Relaxed structures: Hg0.6875Zn0.3125Te/MgTe on CdTe(001)

Each layer is strained to the substrate's lattice, and an alloy is one quasirandom cell.

A superlattice of the two layers (Hg18Mg24Te48Zn6), relaxed in r2SCAN:
96
Lattice="9.232 0 0 0 9.232 0 0 0 37.7086" pbc="T T T"
Hg 4.616 4.613 0.622
Hg 0.007 0.002 0.716
Hg 0.002 4.615 0.651
Zn 4.624 9.23 0.696
Te 2.437 0.005 2.231
Te 6.808 0.015 2.219
Te 2.316 4.608 2.264
Te 6.919 4.598 2.251
Hg 6.875 6.929 3.84
Hg 2.364 2.3 3.898
Hg 6.87 2.3 3.904
Hg 2.367 6.93 3.874
Te 9.22 6.929 5.418
Te 0 2.301 5.473
Te 4.617 2.423 5.619
Te 4.641 6.813 5.565
Zn 4.643 4.643 7.108
Hg 9.193 4.636 7.085
Hg 4.649 9.216 7.081
Hg 9.19 9.21 7.073
Te 2.418 4.726 8.576
Te 2.301 9.119 8.647
Te 6.807 4.617 8.677
Te 6.924 0.002 8.752
Hg 2.361 2.327 10.1
Zn 6.887 2.325 10.108
Zn 2.348 6.907 10.096
Zn 6.888 6.911 10.1
Te 0.002 6.896 11.42
Te 9.128 2.332 11.521
Te 4.618 7.024 11.556
Te 4.733 2.21 11.662
Hg 4.635 4.655 13.13
Hg 9.209 4.651 13.13
Zn 4.644 9.202 13.119
Hg 9.218 9.197 13.081
Te 2.412 9.226 14.588
Te 6.829 9.204 14.643
Te 2.304 4.617 14.723
Te 6.925 4.632 14.778
Hg 2.327 2.262 16.292
Hg 6.902 2.26 16.315
Hg 2.328 6.966 16.3
Hg 6.904 6.963 16.364
Te 0.006 2.282 17.935
Te 4.607 2.293 17.984
Te 0.017 6.947 17.958
Te 4.597 6.936 18.007
Mg 0.004 0.004 19.529
Mg 0.004 4.61 19.48
Mg 4.609 4.61 19.532
Mg 4.609 0.004 19.555
Te 2.299 0.004 21.113
Te 6.929 0.002 21.1
Te 2.292 4.612 21.087
Te 6.937 4.614 21.075
Mg 2.301 2.314 22.672
Mg 6.926 2.314 22.662
Mg 2.301 6.918 22.665
Mg 6.926 6.918 22.658
Te 4.617 2.31 24.234
Te 9.227 2.309 24.243
Te 4.616 6.923 24.23
Te 9.228 6.924 24.239
Mg 4.615 0 25.806
Mg 9.229 0 25.811
Mg 4.615 4.618 25.804
Mg 9.229 4.618 25.808
Te 2.306 0.001 27.383
Te 6.922 0.001 27.385
Te 2.306 4.617 27.375
Te 6.921 4.618 27.377
Mg 2.303 2.314 28.951
Mg 6.926 2.314 28.952
Mg 2.303 6.921 28.951
Mg 6.926 6.92 28.952
Te 4.614 2.317 30.516
Te 9.231 2.325 30.533
Te 4.614 6.917 30.516
Te 9.23 6.909 30.533
Mg 4.616 0.001 32.069
Mg 9.231 0.001 32.078
Mg 4.616 4.617 32.098
Mg 9.231 4.617 32.136
Te 2.311 0 33.636
Te 6.92 0 33.638
Te 2.328 4.617 33.7
Te 6.903 4.617 33.702
Mg 2.34 2.282 35.236
Mg 6.895 2.282 35.241
Mg 2.339 6.951 35.237
Mg 6.895 6.951 35.239
Te 0.005 2.291 36.739
Te 0.003 6.941 36.746
Te 4.615 2.17 36.844
Te 4.616 7.058 36.849
